Relaxed structures from a DFT study of Al(CH3)2I adsorbed on Al-terminated Al3Ta(110)

They can include metastable forms and reference structures, such as a clean host or a free molecule. Learned potentials proposed many of the starting structures, and made any amorphous part.

A slab (Al67C2H6ITa18), relaxed in rev-vdW-DF2 with the first 48 atoms held:
94
Lattice="10.8783 0 0 -2.7196 12.8247 0 0 0 25" pbc="T T F"
Al 1.36 2.138 6
Al 4.079 2.138 6
Al 6.799 2.138 6
Al 9.518 2.138 6
Al -1.36 6.412 6
Al 1.36 6.412 6
Al 4.079 6.412 6
Al 6.799 6.412 6
Al -1.36 10.687 6
Al 1.36 10.687 6
Al 4.079 10.687 6
Al 6.799 10.687 6
Al 0 0 7.36
Ta 2.72 0 7.36
Al 5.439 0 7.36
Ta 8.159 0 7.36
Ta 0 4.275 7.36
Al 2.72 4.275 7.36
Ta 5.439 4.275 7.36
Al 8.159 4.275 7.36
Al 0 8.55 7.36
Ta 2.72 8.55 7.36
Al 5.439 8.55 7.36
Ta 8.159 8.55 7.36
Al 1.36 2.138 8.72
Al 4.079 2.138 8.72
Al 6.799 2.138 8.72
Al 9.518 2.138 8.72
Al -1.36 6.412 8.72
Al 1.36 6.412 8.72
Al 4.079 6.412 8.72
Al 6.799 6.412 8.72
Al -1.36 10.687 8.72
Al 1.36 10.687 8.72
Al 4.079 10.687 8.72
Al 6.799 10.687 8.72
Ta 0 0 10.079
Al 2.72 0 10.079
Ta 5.439 0 10.079
Al 8.159 0 10.079
Al 0 4.275 10.079
Ta 2.72 4.275 10.079
Al 5.439 4.275 10.079
Ta 8.159 4.275 10.079
Ta 0 8.55 10.079
Al 2.72 8.55 10.079
Ta 5.439 8.55 10.079
Al 8.159 8.55 10.079
Al 4.076 2.133 11.376
Al 6.803 2.141 11.407
Al 9.525 2.142 11.396
Al -1.36 6.415 11.417
Al 1.359 6.406 11.42
Al 4.077 6.412 11.412
Al 6.797 6.417 11.411
Al -1.361 10.69 11.427
Al 1.358 10.69 11.394
Al 4.081 10.684 11.414
Al 6.802 10.685 11.399
Al 1.361 2.133 11.458
Ta 2.737 -0.001 12.821
Ta 8.169 0 12.779
Ta -0.01 4.261 12.791
Ta 5.439 4.282 12.783
Ta 2.717 8.546 12.791
Ta 8.149 8.564 12.78
Al 0.011 0.007 12.996
Al 2.707 4.258 13.032
Al 8.152 4.294 12.997
Al 5.431 8.543 12.998
Al -0.008 8.557 13.031
Al 2.746 12.822 12.968
Al 6.812 2.139 14.042
Al 4.135 2.162 13.961
Al 9.488 2.155 14.008
Al 1.388 10.685 14.006
Al 6.781 10.676 14.022
Al -1.36 6.414 14.057
Al 1.35 6.404 14.061
Al 4.076 6.41 14.051
Al 6.807 6.429 14.05
Al -1.381 10.668 14.14
Al 4.086 10.687 14.054
Al 1.333 2.156 14.239
Al 2.67 0.257 15.591
C 1.291 1.953 16.371
H 1.323 3.056 16.448
H 0.271 1.627 16.625
H 2.319 12.662 16.587
C 4.174 0.457 16.876
H 4.529 1.501 16.936
I -1.531 11.102 16.893
H 1.938 1.637 17.209
H 3.87 0.158 17.892

A slab (Al67C2H6ITa18), relaxed in rev-vdW-DF2 with the first 48 atoms held:
94
Lattice="10.8783 0 0 -2.7196 12.8247 0 0 0 25" pbc="T T F"
Al 1.36 2.138 6
Al 4.079 2.138 6
Al 6.799 2.138 6
Al 9.518 2.138 6
Al -1.36 6.412 6
Al 1.36 6.412 6
Al 4.079 6.412 6
Al 6.799 6.412 6
Al -1.36 10.687 6
Al 1.36 10.687 6
Al 4.079 10.687 6
Al 6.799 10.687 6
Al 0 0 7.36
Ta 2.72 0 7.36
Al 5.439 0 7.36
Ta 8.159 0 7.36
Ta 0 4.275 7.36
Al 2.72 4.275 7.36
Ta 5.439 4.275 7.36
Al 8.159 4.275 7.36
Al 0 8.55 7.36
Ta 2.72 8.55 7.36
Al 5.439 8.55 7.36
Ta 8.159 8.55 7.36
Al 1.36 2.138 8.72
Al 4.079 2.138 8.72
Al 6.799 2.138 8.72
Al 9.518 2.138 8.72
Al -1.36 6.412 8.72
Al 1.36 6.412 8.72
Al 4.079 6.412 8.72
Al 6.799 6.412 8.72
Al -1.36 10.687 8.72
Al 1.36 10.687 8.72
Al 4.079 10.687 8.72
Al 6.799 10.687 8.72
Ta 0 0 10.079
Al 2.72 0 10.079
Ta 5.439 0 10.079
Al 8.159 0 10.079
Al 0 4.275 10.079
Ta 2.72 4.275 10.079
Al 5.439 4.275 10.079
Ta 8.159 4.275 10.079
Ta 0 8.55 10.079
Al 2.72 8.55 10.079
Ta 5.439 8.55 10.079
Al 8.159 8.55 10.079
Al 1.354 2.142 11.396
Al 4.076 2.14 11.409
Al 6.801 2.133 11.376
Al -1.358 6.407 11.416
Al 1.361 6.41 11.413
Al 4.08 6.416 11.412
Al 6.8 6.417 11.418
Al -1.365 10.685 11.399
Al 1.357 10.683 11.412
Al 4.081 10.691 11.395
Al 6.8 10.691 11.426
Al 9.516 2.133 11.459
Ta 8.141 0 12.821
Ta 0.011 4.262 12.789
Ta 5.439 4.281 12.784
Ta 2.721 8.547 12.789
Ta 8.168 8.563 12.781
Ta -0.011 12.822 12.779
Al 10.866 0.008 12.997
Al 2.728 4.289 12.993
Al 8.17 4.264 13.037
Al 0.006 8.538 13
Al 5.447 8.562 13.028
Al 2.693 12.823 12.968
Al 4.066 2.139 14.044
Al 1.387 2.156 14.008
Al 6.746 2.162 13.961
Al -1.341 10.677 14.022
Al 4.05 10.685 14.005
Al 1.353 6.399 14.051
Al 4.084 6.418 14.054
Al 6.808 6.425 14.057
Al 9.516 6.415 14.057
Al 1.353 10.687 14.052
Al 6.818 10.67 14.138
Al 9.546 2.158 14.239
Al 8.207 0.259 15.591
C 9.59 1.95 16.373
H 9.572 3.053 16.446
H -0.273 1.612 16.628
H 3.122 12.655 16.589
C 6.704 0.452 16.879
H 6.346 1.494 16.945
I 6.971 11.099 16.891
H 8.937 1.645 17.211
H 7.011 0.147 17.893

A slab (Al67C2H6ITa18), relaxed in rev-vdW-DF2 with the first 48 atoms held:
94
Lattice="10.8783 0 0 -2.7196 12.8247 0 0 0 25" pbc="T T F"
Al 1.36 2.138 6
Al 4.079 2.138 6
Al 6.799 2.138 6
Al 9.518 2.138 6
Al -1.36 6.412 6
Al 1.36 6.412 6
Al 4.079 6.412 6
Al 6.799 6.412 6
Al -1.36 10.687 6
Al 1.36 10.687 6
Al 4.079 10.687 6
Al 6.799 10.687 6
Al 0 0 7.36
Ta 2.72 0 7.36
Al 5.439 0 7.36
Ta 8.159 0 7.36
Ta 0 4.275 7.36
Al 2.72 4.275 7.36
Ta 5.439 4.275 7.36
Al 8.159 4.275 7.36
Al 0 8.55 7.36
Ta 2.72 8.55 7.36
Al 5.439 8.55 7.36
Ta 8.159 8.55 7.36
Al 1.36 2.138 8.72
Al 4.079 2.138 8.72
Al 6.799 2.138 8.72
Al 9.518 2.138 8.72
Al -1.36 6.412 8.72
Al 1.36 6.412 8.72
Al 4.079 6.412 8.72
Al 6.799 6.412 8.72
Al -1.36 10.687 8.72
Al 1.36 10.687 8.72
Al 4.079 10.687 8.72
Al 6.799 10.687 8.72
Ta 0 0 10.079
Al 2.72 0 10.079
Ta 5.439 0 10.079
Al 8.159 0 10.079
Al 0 4.275 10.079
Ta 2.72 4.275 10.079
Al 5.439 4.275 10.079
Ta 8.159 4.275 10.079
Ta 0 8.55 10.079
Al 2.72 8.55 10.079
Ta 5.439 8.55 10.079
Al 8.159 8.55 10.079
Al 1.358 2.135 11.394
Al 4.079 2.135 11.404
Al 6.799 2.139 11.417
Al 9.521 2.138 11.416
Al -1.361 6.415 11.414
Al 1.357 6.415 11.417
Al 4.08 6.409 11.413
Al 6.797 6.406 11.412
Al -1.357 10.694 11.447
Al 1.358 10.694 11.408
Al 4.078 10.684 11.394
Al 6.799 10.681 11.39
Ta -0.003 4.279 12.791
Ta 5.439 4.274 12.791
Ta 2.722 8.566 12.773
Ta 8.144 8.555 12.78
Ta -0.001 12.819 12.839
Ta 5.442 12.821 12.777
Al 2.721 4.292 13.02
Al 8.157 4.274 13.011
Al 5.43 8.527 12.983
Al -0.003 8.583 13.042
Al 2.73 12.811 12.969
Al 8.153 12.795 12.995
Al 4.1 2.144 14.023
Al 1.34 2.162 14.004
Al 6.798 6.42 14.048
Al 4.095 10.679 14.026
Al 6.757 10.664 13.998
Al 6.802 2.13 14.06
Al 9.509 2.133 14.051
Al -1.361 6.423 14.052
Al 1.361 6.429 14.056
Al 4.07 6.424 14.055
Al 1.411 10.675 14.094
Al -1.418 10.633 14.203
Al -0.265 12.551 15.61
H -1.717 9.75 16.328
C -1.563 10.844 16.343
H 8.354 11.306 16.619
I 2.011 11.316 16.795
H 1.005 1.451 16.916
C 1.997 0.99 17.065
H 2.735 1.807 17.12
H -0.869 10.976 17.192
H 1.981 0.486 18.045

A slab (Al67C2H6ITa18), relaxed in rev-vdW-DF2 with the first 48 atoms held:
94
Lattice="10.8783 0 0 -2.7196 12.8247 0 0 0 25" pbc="T T F"
Al 1.36 2.138 6
Al 4.079 2.138 6
Al 6.799 2.138 6
Al 9.518 2.138 6
Al -1.36 6.412 6
Al 1.36 6.412 6
Al 4.079 6.412 6
Al 6.799 6.412 6
Al -1.36 10.687 6
Al 1.36 10.687 6
Al 4.079 10.687 6
Al 6.799 10.687 6
Al 0 0 7.36
Ta 2.72 0 7.36
Al 5.439 0 7.36
Ta 8.159 0 7.36
Ta 0 4.275 7.36
Al 2.72 4.275 7.36
Ta 5.439 4.275 7.36
Al 8.159 4.275 7.36
Al 0 8.55 7.36
Ta 2.72 8.55 7.36
Al 5.439 8.55 7.36
Ta 8.159 8.55 7.36
Al 1.36 2.138 8.72
Al 4.079 2.138 8.72
Al 6.799 2.138 8.72
Al 9.518 2.138 8.72
Al -1.36 6.412 8.72
Al 1.36 6.412 8.72
Al 4.079 6.412 8.72
Al 6.799 6.412 8.72
Al -1.36 10.687 8.72
Al 1.36 10.687 8.72
Al 4.079 10.687 8.72
Al 6.799 10.687 8.72
Ta 0 0 10.079
Al 2.72 0 10.079
Ta 5.439 0 10.079
Al 8.159 0 10.079
Al 0 4.275 10.079
Ta 2.72 4.275 10.079
Al 5.439 4.275 10.079
Ta 8.159 4.275 10.079
Ta 0 8.55 10.079
Al 2.72 8.55 10.079
Ta 5.439 8.55 10.079
Al 8.159 8.55 10.079
Al 1.357 2.14 11.414
Al 4.078 2.134 11.416
Al 6.799 2.135 11.411
Al 9.516 2.14 11.411
Al -1.353 6.407 11.399
Al 4.075 6.416 11.368
Al 6.801 6.411 11.408
Al -1.352 10.687 11.4
Al 1.359 10.683 11.424
Al 4.078 10.683 11.394
Al 6.805 10.692 11.411
Al 1.362 6.414 11.492
Ta 8.158 0.006 12.786
Ta -0.018 4.279 12.769
Ta 5.438 4.273 12.781
Ta 2.749 8.551 12.836
Ta 8.174 8.551 12.781
Ta -0.009 12.817 12.778
Al 5.428 0.001 13.019
Al 10.873 0.014 13.001
Al 2.701 4.287 13.011
Al 8.15 4.262 12.99
Al 0.021 8.521 13.035
Al 5.478 8.553 12.959
Al 9.526 2.153 14.047
Al 4.134 6.384 13.95
Al 6.82 6.407 14.044
Al 9.502 6.388 14.017
Al -1.379 10.698 14.02
Al 4.122 10.726 13.997
Al 1.358 2.141 14.054
Al 4.069 2.131 14.057
Al 6.793 2.135 14.053
Al 1.325 10.729 14.133
Al 6.814 10.69 14.055
Al 1.332 6.322 14.352
Al 2.921 8.53 15.518
C 1.458 6.141 16.377
H 0.749 5.318 16.574
H 2.438 5.816 16.76
H 4.837 7.303 16.816
I 1.248 10.301 16.886
H 1.116 6.993 16.988
C 4.14 8.131 17.023
H 4.744 9.026 17.247
H 3.568 7.879 17.929

A slab (Al67C2H6ITa18), relaxed in rev-vdW-DF2 with the first 48 atoms held:
94
Lattice="10.8783 0 0 -2.7196 12.8247 0 0 0 25" pbc="T T F"
Al 1.36 2.138 6
Al 4.079 2.138 6
Al 6.799 2.138 6
Al 9.518 2.138 6
Al -1.36 6.412 6
Al 1.36 6.412 6
Al 4.079 6.412 6
Al 6.799 6.412 6
Al -1.36 10.687 6
Al 1.36 10.687 6
Al 4.079 10.687 6
Al 6.799 10.687 6
Al 0 0 7.36
Ta 2.72 0 7.36
Al 5.439 0 7.36
Ta 8.159 0 7.36
Ta 0 4.275 7.36
Al 2.72 4.275 7.36
Ta 5.439 4.275 7.36
Al 8.159 4.275 7.36
Al 0 8.55 7.36
Ta 2.72 8.55 7.36
Al 5.439 8.55 7.36
Ta 8.159 8.55 7.36
Al 1.36 2.138 8.72
Al 4.079 2.138 8.72
Al 6.799 2.138 8.72
Al 9.518 2.138 8.72
Al -1.36 6.412 8.72
Al 1.36 6.412 8.72
Al 4.079 6.412 8.72
Al 6.799 6.412 8.72
Al -1.36 10.687 8.72
Al 1.36 10.687 8.72
Al 4.079 10.687 8.72
Al 6.799 10.687 8.72
Ta 0 0 10.079
Al 2.72 0 10.079
Ta 5.439 0 10.079
Al 8.159 0 10.079
Al 0 4.275 10.079
Ta 2.72 4.275 10.079
Al 5.439 4.275 10.079
Ta 8.159 4.275 10.079
Ta 0 8.55 10.079
Al 2.72 8.55 10.079
Ta 5.439 8.55 10.079
Al 8.159 8.55 10.079
Al 1.361 2.134 11.399
Al 4.078 2.134 11.399
Al 6.8 2.138 11.41
Al 9.518 2.138 11.412
Al 1.361 6.412 11.417
Al 4.081 6.41 11.412
Al 6.798 6.41 11.412
Al 9.516 6.411 11.414
Al -1.357 10.686 11.417
Al 1.357 10.687 11.416
Al 4.075 10.685 11.418
Al 6.802 10.684 11.417
Ta 8.16 0 12.783
Ta -0.001 4.278 12.797
Ta 5.439 4.274 12.79
Ta 8.154 8.549 12.774
Ta 2.724 8.551 12.774
Ta -0.001 12.808 12.829
Al 2.719 4.288 13.025
Al 8.158 4.282 13.009
Al 5.438 8.547 12.997
Al 0.001 8.562 12.966
Al 2.729 12.815 12.999
Al 8.15 12.815 12.996
Al 1.339 2.149 14.018
Al 4.102 2.148 14.018
Al 6.806 2.135 14.044
Al 9.509 2.136 14.044
Al 6.801 6.418 14.049
Al -1.361 6.426 14.057
Al 1.361 6.427 14.06
Al 4.076 6.418 14.051
Al -1.392 10.652 14.108
Al 1.393 10.653 14.109
Al 4.091 10.675 14.058
Al 6.787 10.673 14.057
Al 2.716 0.156 15.725
H 0.134 0.248 16.378
H 5.298 0.247 16.38
I 0.004 10.129 16.631
C 1.083 0.645 16.774
C 4.35 0.649 16.772
H 0.96 1.736 16.907
H 4.476 1.741 16.898
H 1.224 0.229 17.788
H 4.208 0.241 17.789
